Relaxed surfaces of La3Al2Ga3O12 (Ia-3d)

Miller indices refer to the conventional cell with roughly a = 12.5 Å. A slab's termination, or an adsorbate's site, needn't be the most stable one. Unless it was free, the lattice is the bulk crystal's, which may come from another functional.

A (110) slab (16 Al, 24 Ga, 24 La and 96 O atoms), relaxed in r2SCAN:
160
Lattice="10.8548 0 0 -3.6183 10.234 0 0 0 33.3658" pbc="T T F"
O 6.828 1.423 7.736
O 5.346 4.338 8.113
O 0.09 0.198 8.166
Al 6.559 3.028 8.254
O 1.222 9.502 8.466
O 8.039 3.947 8.627
La 3.122 4.575 8.703
O 4.313 9.018 8.722
Ga 2.856 10.198 8.736
O 3.431 2.306 8.865
Ga 6.07 9.472 8.95
La -0.881 4.94 8.963
O -1.283 8.419 9.038
La 1.886 0.624 9.345
O 1.05 3.64 9.367
O 0.828 6.596 9.377
Al 0.428 8.346 9.414
O 6.545 7.708 9.623
O 6.267 2.72 10.026
La 6.401 5.228 10.22
Ga -2.564 7.841 10.218
Ga 4.52 2.392 10.344
O 8.679 6.079 10.639
O 6.595 0.045 10.721
O 9.602 0.043 10.731
O 4.156 4.204 10.739
La 8.265 1.962 11.039
La 4.332 8.334 11.124
Ga 0.803 3.327 11.188
O -0.949 3.879 11.189
O 2.916 6.354 11.173
O 0.754 8.533 11.22
Ga 1.158 6.679 11.254
O -2.388 9.169 11.445
O 4.091 1.081 11.49
O 1.014 1.524 11.494
Al 10.802 0.03 12.246
Al 5.486 0.101 12.228
O 7.486 4.119 12.168
O 5.296 6.209 12.163
Al 3.701 5.102 12.315
Al -1.787 5.156 12.324
O 1.978 4.069 12.424
O -0.106 6.146 12.47
O 6.649 1.46 12.916
O 6.018 8.867 12.942
O 9.683 1.363 13.107
O 2.922 8.944 13.082
La -0.834 8.395 13.218
La 2.66 1.884 13.327
O 4.577 3.712 13.303
O 8.168 6.595 13.262
Ga 6.389 3.234 13.373
Ga 6.359 7.107 13.382
O 4.303 0.069 13.801
O -2.464 10.182 13.809
O -1.306 4.326 13.982
O 3.164 5.959 13.955
La 8.147 0.039 14.441
Ga -0.894 2.584 14.487
Ga 2.729 7.697 14.472
La 0.935 5.126 14.551
O 0.877 2.748 15.022
O 0.96 7.514 14.982
O 6.796 3.653 15.144
O 5.932 6.635 15.135
Ga 4.544 0.654 15.555
La 4.555 4.478 15.595
La 8.175 5.805 15.585
O -1.559 8.121 15.607
Ga -2.683 9.603 15.557
O 3.43 2.142 15.655
O 8.868 1.91 15.828
O 3.838 8.371 15.8
O 6.321 1.027 15.979
O 6.386 9.262 15.977
O -0.453 5.806 16.549
O 2.325 4.448 16.558
Al 1.833 2.575 16.707
Al 7.265 2.587 16.692
Al 0.023 7.692 16.659
Al 5.456 7.704 16.674
O 1.356 0.689 16.817
O 0.516 9.565 16.807
O 8.195 4.145 17.389
O 4.511 6.144 17.387
O 7.059 7.027 17.538
O 5.647 3.254 17.565
O 1.621 7.259 17.711
La 9.984 0.688 17.781
O 0.25 3.004 17.759
Ga -0.874 4.486 17.809
Ga 2.735 5.771 17.811
La 2.746 9.595 17.771
O 7.741 1.518 18.231
O 4.987 8.77 18.221
O -0.932 7.865 18.344
O 2.769 2.397 18.384
La 2.744 0.009 18.815
Ga 4.538 2.58 18.893
La 6.338 5.156 18.924
Ga -2.703 7.701 18.879
O 4.973 0.842 19.411
O -3.115 9.443 19.384
O -0.655 5.065 19.557
O 2.494 5.186 19.565
Ga 8.168 1.99 19.984
La 0.851 7.001 20.039
Ga 4.58 8.351 19.992
O 9.977 1.478 20.104
La 0.975 3.278 20.148
O 2.768 8.828 20.062
O 4.731 3.827 20.284
O 7.874 6.48 20.259
O 7.827 3.75 20.424
O 4.84 6.577 20.45
O 1.704 1.029 20.896
O 0.169 9.186 20.942
Al 0.023 0.039 21.042
Al 8.993 5.147 21.12
Al 3.677 5.218 21.138
Al 1.891 10.219 21.05
O 7.105 1.092 21.202
O 5.677 9.236 21.198
O -0.579 4.052 21.92
O 2.282 6.198 21.876
O -0.795 6.641 21.872
Ga 2.967 1.562 22.111
O 2.563 3.416 22.146
O 4.725 1.237 22.193
La 6.141 3.217 22.242
Ga -1.006 8.444 22.178
O -2.758 8.996 22.177
La 6.455 7.079 22.327
O 4.786 5.162 22.645
O 7.793 5.16 22.635
O 2.347 9.321 22.627
O 10.488 0.962 22.727
Ga 2.711 7.509 23.022
La 8.21 0.111 23.146
Ga -0.755 2.724 23.148
O 4.457 7.837 23.339
O 8.354 2.591 23.743
O 2.637 1.479 23.989
Al 2.237 3.229 23.952
La 0.077 5.741 24.021
O -0.759 8.757 23.998
O 0.526 3.302 24.327
Ga 7.879 4.355 24.416
La -2.691 10.057 24.403
O 1.622 7.423 24.501
O 6.122 3.901 24.644
Ga 4.665 5.081 24.63
O 6.23 9.064 24.739
La 1.313 9.692 24.663
O 3.031 4.385 24.899
Al 4.75 8.145 25.111
O -1.719 5.315 25.2
O 3.537 9.455 25.252
O 5.019 6.54 25.63

A (110) slab (16 Al, 24 Ga, 24 La and 96 O atoms), relaxed in r2SCAN with the first 94 atoms held:
160
Lattice="10.8548 0 0 -3.6183 10.234 0 0 0 34.0614" pbc="T T F"
O 0.878 2.737 12.11
O 0.931 7.497 12.11
O 6.758 3.621 12.251
O 5.906 6.613 12.251
Ga 4.523 0.64 12.702
La 4.523 4.477 12.702
La 8.141 5.757 12.702
Ga -2.714 9.594 12.702
O 3.423 2.142 12.806
O -1.614 8.092 12.806
O 8.851 1.897 12.947
O 3.813 8.337 12.947
O 6.306 0.997 13.114
O 6.358 9.236 13.114
O 2.287 4.44 13.669
O -0.478 5.794 13.669
Al 1.809 2.558 13.81
Al 7.237 2.558 13.81
Al 0 7.675 13.81
Al 5.427 7.675 13.81
O 1.331 0.677 13.951
O 0.478 9.557 13.951
O 8.167 4.119 14.506
O 4.496 6.114 14.506
O 5.622 3.22 14.673
O 7.042 7.014 14.673
O 0.195 2.975 14.814
O 1.614 7.259 14.814
La 9.95 0.64 14.918
Ga -0.905 4.477 14.918
Ga 2.714 5.757 14.918
La 2.714 9.594 14.918
O 7.715 1.496 15.369
O 4.949 8.738 15.369
O 2.74 2.38 15.51
O -0.931 7.854 15.51
La 2.714 0 16.026
Ga 4.523 2.558 16.026
La 6.332 5.117 16.026
Ga -2.714 7.675 16.026
O 4.949 0.818 16.542
O -3.14 9.416 16.542
O -0.648 5.02 16.683
O 2.457 5.214 16.683
Ga 8.141 1.919 17.134
La 0.905 3.198 17.134
La 0.905 7.036 17.134
Ga 4.523 8.315 17.134
O 9.924 1.383 17.237
O 2.74 8.851 17.237
O 4.78 3.816 17.378
O 7.884 6.418 17.378
O 7.884 3.719 17.546
O 4.78 6.515 17.546
O 1.614 1.078 18.1
O 0.195 9.156 18.1
Al 0 0 18.241
Al 5.427 0 18.241
Al -1.809 5.117 18.241
Al 3.618 5.117 18.241
O 7.042 1.078 18.383
O 5.622 9.156 18.383
O 2.457 3.719 18.937
O -0.648 6.515 18.937
O -0.648 3.816 19.104
O 2.457 6.418 19.104
O 4.496 1.383 19.246
O -2.687 8.851 19.246
Ga 2.714 1.919 19.349
La 6.332 3.198 19.349
La 6.332 7.036 19.349
Ga -0.905 8.315 19.349
O 4.78 5.02 19.8
O 7.884 5.214 19.8
O 10.377 0.818 19.941
O 2.287 9.416 19.941
La 8.141 0 20.457
Ga -0.905 2.558 20.457
La 0.905 5.117 20.457
Ga 2.714 7.675 20.457
O 8.167 2.38 20.973
O 4.496 7.854 20.973
O 2.287 1.496 21.114
O -0.478 8.738 21.114
La 4.523 0.64 21.565
Ga 4.523 4.477 21.565
Ga 8.141 5.757 21.565
La -2.714 9.594 21.565
O 5.622 2.975 21.669
O 7.042 7.259 21.669
O 0.195 3.22 21.81
O 1.614 7.014 21.81
O 2.74 4.119 21.977
O -0.931 6.114 21.977
O 9.605 0.104 7.991
O 3.059 10.13 7.991
La 8.16 1.858 8.206
La 4.504 8.376 8.206
Ga 0.749 3.45 8.316
Ga 1.06 6.784 8.316
O -1.043 3.793 8.358
O 2.852 6.441 8.358
O 0.985 1.608 8.815
O 0.824 8.626 8.815
O 7.51 3.935 9.312
O 5.154 6.299 9.312
Al 10.66 0.27 9.469
O 2.05 4.112 9.548
O -0.241 6.122 9.548
Al 2.004 9.964 9.469
Al 9.034 4.935 9.568
Al 3.63 5.299 9.568
O 6.528 1.38 10.042
O 6.136 8.854 10.042
O 9.552 1.424 10.304
O 4.531 3.745 10.255
O 8.133 6.489 10.255
O 3.112 8.81 10.304
La 2.627 1.946 10.459
Ga 6.322 3.186 10.472
Ga 6.342 7.048 10.472
La -0.818 8.288 10.459
O 4.292 0.123 10.841
O -2.482 10.111 10.841
O -1.319 4.312 11.206
O 3.128 5.922 11.206
La 8.141 0 11.642
Ga 9.939 2.585 11.681
La 0.905 5.117 11.702
Ga 2.725 7.649 11.681
O 6.795 0.615 22.52
O 5.868 9.619 22.52
Al 1.803 2.623 22.714
Al 7.234 2.598 22.749
Al 0.006 7.611 22.714
Al 5.43 7.636 22.749
O 7.728 4.441 22.79
O 4.936 5.793 22.79
O 0.829 1.002 23.434
O 0.98 9.232 23.434
Ga 9.88 0.888 23.488
O 3.348 1.84 23.472
O -1.539 8.394 23.472
Ga 2.784 9.346 23.488
O 8.805 2.23 23.762
O 3.859 8.004 23.762
La -0.832 4.535 23.979
La 2.642 5.699 23.979
O 1.312 3.713 24.133
O 0.497 6.521 24.133
O 6.222 2.792 24.26
O 6.442 7.442 24.26
La 6.332 5.117 24.741
Ga 4.471 2.589 24.801
Ga -2.661 7.645 24.801
La 2.714 0 25.057
O 4.144 4.349 25.258
O 8.52 5.884 25.258
O 4.22 1.241 26.013
O -2.411 8.993 26.013

A (100) slab (16 Al, 24 Ga, 24 La and 96 O atoms), relaxed in r2SCAN with the first 68 atoms held:
160
Lattice="12.534 0 0 0 12.534 0 0 0 28.174" pbc="T T F"
O 3.526 1.321 11.929
O 9.008 4.946 11.929
O 2.741 7.588 11.929
O 9.793 11.213 11.929
O 7.588 2.542 12.128
O 4.946 3.725 12.128
O 11.213 8.809 12.128
O 1.321 9.992 12.128
La 1.567 0 12.52
Ga 4.7 0 12.52
La 7.834 0 12.52
Ga 10.967 0 12.52
Al 3.134 3.134 12.52
Al 9.401 3.134 12.52
Ga 1.567 6.267 12.52
La 4.7 6.267 12.52
Ga 7.834 6.267 12.52
La 10.967 6.267 12.52
Al 3.134 9.401 12.52
Al 9.401 9.401 12.52
O 1.321 2.542 12.912
O 11.213 3.725 12.912
O 4.946 8.809 12.912
O 7.588 9.992 12.912
O 9.793 1.321 13.112
O 2.741 4.946 13.112
O 9.008 7.588 13.112
O 3.526 11.213 13.112
O 5.875 0.592 13.842
O 6.659 5.675 13.842
O 0.392 6.859 13.842
O 12.142 11.942 13.842
Ga 0 3.134 14.087
La 6.267 3.134 14.087
La 0 9.401 14.087
Ga 6.267 9.401 14.087
O 3.725 2.741 14.332
O 8.809 3.526 14.332
O 2.542 9.008 14.332
O 9.992 9.793 14.332
O 1.812 0.392 15.062
O 10.722 5.875 15.062
O 4.455 6.659 15.062
O 8.079 12.142 15.062
O 11.942 1.812 15.262
O 0.592 4.455 15.262
O 6.859 8.079 15.262
O 5.675 10.722 15.262
Al 0 0 15.654
Al 6.267 0 15.654
Ga 3.134 1.567 15.654
La 9.401 1.567 15.654
La 3.134 4.7 15.654
Ga 9.401 4.7 15.654
Al 0 6.267 15.654
Al 6.267 6.267 15.654
Ga 3.134 7.834 15.654
La 9.401 7.834 15.654
La 3.134 10.967 15.654
Ga 9.401 10.967 15.654
O 6.859 1.812 16.046
O 5.675 4.455 16.046
O 11.942 8.079 16.046
O 0.592 10.722 16.046
O 4.455 0.392 16.245
O 8.079 5.875 16.245
O 1.812 6.659 16.245
O 10.722 12.142 16.245
O 10.603 2.815 7.896
O 1.931 3.452 7.896
La 0 9.401 7.869
Ga 0 3.134 8.062
O 10.306 8.982 8.177
O 2.228 9.819 8.177
O 10.988 0.095 8.688
O 1.546 6.172 8.688
O 8.163 6.663 8.874
O 4.371 12.138 8.874
O 0.526 1.667 9.07
O 12.008 4.6 9.07
Ga 9.971 1.574 9.19
Ga 2.563 4.693 9.19
O 5.538 7.746 9.156
O 6.996 11.055 9.156
La 3.153 1.642 9.304
La 9.381 4.625 9.304
La 3.209 7.758 9.33
La 9.325 11.043 9.33
Ga 9.469 7.862 9.392
Ga 3.065 10.939 9.392
Al 12.53 0.005 9.615
Al 0.004 6.262 9.615
Al 6.518 6.304 9.566
Al 6.016 12.497 9.566
O 8.46 0.679 9.716
O 5.646 1.74 9.742
O 6.888 4.527 9.742
O 4.074 5.588 9.716
O 0.38 8.09 9.729
O 12.154 10.711 9.729
O 10.719 6.58 9.951
O 1.815 12.222 9.951
O 10.087 2.814 10.678
O 2.447 3.453 10.678
O 8.821 9.034 10.69
La 6.267 9.401 10.724
O 3.713 9.767 10.69
Ga 6.267 3.134 10.816
La 0 3.134 11.03
Ga 0 9.401 10.977
O 12.12 0.609 11.259
O 0.414 5.658 11.259
O 6.664 6.869 11.277
O 5.87 11.932 11.277
O 2.553 2.751 16.885
O 9.981 3.516 16.885
O 3.852 9.031 16.916
O 8.682 9.77 16.916
Ga 6.267 3.134 17.224
La 6.267 9.401 17.17
Ga 0 9.401 17.299
O 0.436 0.568 17.448
O 12.098 5.699 17.448
La 0 3.134 17.477
O 5.939 6.913 17.459
O 6.595 11.888 17.459
O 8.944 1.271 18.156
O 3.59 4.996 18.156
O 9.666 7.682 18.323
O 1.372 8.754 18.307
O 11.162 10.047 18.307
O 2.868 11.119 18.323
O 4.936 2.712 18.525
O 7.598 3.555 18.525
Al 3.014 9.274 18.521
Al 9.52 9.527 18.521
Al 9.511 3.102 18.553
Al 3.023 3.165 18.553
Ga 1.591 0.026 18.837
La 4.704 0.149 18.775
La 7.83 6.118 18.775
Ga 10.943 6.241 18.837
Ga 4.709 6.299 18.762
Ga 7.825 12.502 18.762
La 1.441 6.322 18.968
La 11.093 12.479 18.968
O 11.028 2.368 19.085
O 1.506 3.899 19.085
O 2.833 1.401 19.213
O 9.701 4.866 19.213
O 3.743 7.801 19.332
O 8.791 11 19.332
O 7.519 8.403 19.745
O 5.015 10.398 19.745
O 6.69 0.885 19.978
O 5.844 5.382 19.978
O 12.12 6.693 20.081
O 0.414 12.108 20.081
La 6.267 3.134 20.345
Ga 6.267 9.401 20.288

A (211) slab (16 Al, 24 Ga, 24 La and 96 O atoms), relaxed in r2SCAN with the first 62 atoms held:
160
Lattice="10.8548 0 0 0 17.7258 0 0 0 26.4914" pbc="T T F"
O 2.287 10.421 11.235
O 7.715 16.167 11.235
O 8.851 0.863 11.636
O 3.423 8 11.636
La 2.714 3.324 11.658
La 8.141 5.539 11.658
Ga 2.714 12.186 11.658
Ga 8.141 14.402 11.658
O 3.423 1.004 11.881
O 8.851 7.859 11.881
O 8.167 10.563 12.119
O 2.74 16.026 12.119
Al 1.809 0 12.297
Al 7.237 0 12.297
Ga 9.95 2.216 12.297
Ga 4.523 6.647 12.297
Al 1.809 8.863 12.297
Al 7.237 8.863 12.297
Ga 9.95 11.079 12.297
Ga 4.523 15.51 12.297
O 0.878 1.7 12.475
O 6.306 7.163 12.475
O 5.622 9.867 12.714
O 0.195 16.722 12.714
Ga 6.332 3.324 12.937
Ga 0.905 5.539 12.937
La 6.332 12.186 12.937
La 0.905 14.402 12.937
O 0.195 9.726 12.959
O 5.622 16.863 12.959
O 6.758 1.559 13.36
O 1.331 7.304 13.36
O 4.549 3.427 13.473
O 9.977 5.436 13.473
O 2.457 12.599 13.458
O 7.884 13.99 13.458
O 10.207 12.431 13.554
O 4.78 14.157 13.554
O 2.004 4.29 13.778
O 7.431 4.573 13.778
O 2.74 9.558 13.858
O 8.167 17.03 13.858
O 9.524 2.732 14.038
O 4.096 6.131 14.038
O 2.287 0.141 14.179
La 4.523 1.108 14.216
La 9.95 7.755 14.216
O 7.715 8.722 14.179
Ga 4.523 9.971 14.216
Ga 9.95 16.618 14.216
O 4.78 11.736 14.759
O 10.207 14.853 14.759
La 0.905 2.216 14.856
Al 3.618 4.431 14.856
Al 9.046 4.431 14.856
La 6.332 6.647 14.856
La 0.905 11.079 14.856
Al 3.618 13.294 14.856
Al 9.046 13.294 14.856
La 6.332 15.51 14.856
O 7.884 11.736 14.952
O 2.457 14.853 14.952
Ga 2.836 12.296 8.302
Ga 8.264 14.293 8.302
O 3.05 10.517 8.403
O 1.048 12.453 8.391
O 6.475 14.136 8.391
O 8.478 16.071 8.403
O 9.36 12.969 8.61
O 3.933 13.62 8.61
O 9.872 1.18 8.907
O 4.444 7.683 8.907
O 9.599 9.115 9.124
O 5.951 11.476 9.145
O 0.524 15.113 9.145
O 4.171 17.473 9.124
La 0.814 10.275 9.249
La 6.241 16.314 9.249
O 1.068 3.29 9.448
O 6.496 5.573 9.448
Ga 0.657 1.538 9.504
Ga 6.085 7.325 9.504
La 8.103 11.065 9.626
La 2.675 15.524 9.626
Al 5.475 13.189 9.709
Al 0.048 13.399 9.709
La 7.998 2.048 9.802
O 4.494 2.879 9.82
O 9.921 5.984 9.82
La 2.57 6.815 9.802
Al 5.4 4.347 10.158
Al 10.828 4.516 10.158
O 1.35 0.099 10.322
O 6.777 8.764 10.322
La 4.554 9.997 10.25
La 9.982 16.592 10.25
Ga 4.503 1.03 10.363
Ga 9.93 7.833 10.363
O 10.385 11.66 10.577
O 4.958 14.929 10.577
O 6.358 0.689 10.654
O 0.931 8.174 10.654
O 7.098 13.149 10.802
O 1.671 13.439 10.802
O 9.607 3.52 10.962
O 4.18 5.343 10.962
O 6.69 3.668 11.146
O 1.263 5.195 11.146
O 4.461 12.269 11.084
O 9.888 14.32 11.084
O 10.44 0.158 15.374
O 5.013 8.705 15.374
Ga 8.084 9.98 15.534
Ga 2.657 16.608 15.534
O 3.196 2.661 15.559
O 8.623 6.201 15.559
La 8.245 1.217 15.681
La 2.818 7.646 15.681
O 9.926 9.631 15.755
O 4.499 16.957 15.755
O 10.606 4.201 15.86
O 5.179 4.662 15.86
O 10.344 12.69 16.081
O 4.917 13.898 16.081
O 5.934 1.579 16.233
O 8.042 3.484 16.153
O 2.614 5.378 16.153
O 0.506 7.284 16.233
O 2.5 12.325 16.301
O 7.927 14.263 16.301
Ga 6.275 3.454 16.762
Ga 0.848 5.409 16.762
La 6.17 12.252 16.83
La 0.742 14.337 16.83
O 6.872 10.025 16.887
O 1.445 16.564 16.887
Al 5.31 0.148 17.108
O 1.192 1.471 17.137
O 6.62 7.392 17.137
Al 10.737 8.715 17.108
O 1.434 9.735 17.068
O 6.862 16.854 17.068
Al 0.05 0.07 17.156
Al 5.478 8.793 17.156
Ga 2.887 10.808 17.272
Ga 8.314 15.78 17.272
Ga 2.92 2.025 17.539
Ga 8.347 6.838 17.539
O 9.466 1.096 17.585
O 4.039 7.767 17.585
O 4.556 10.511 17.707
O 9.983 16.078 17.707
O 4.013 0.649 18.067
O 9.44 8.214 18.067
La 9.662 3.665 18.31
La 4.234 5.198 18.31
O 2.953 3.512 18.494
O 5.909 3.766 18.452
O 0.481 5.097 18.452
O 8.38 5.351 18.494
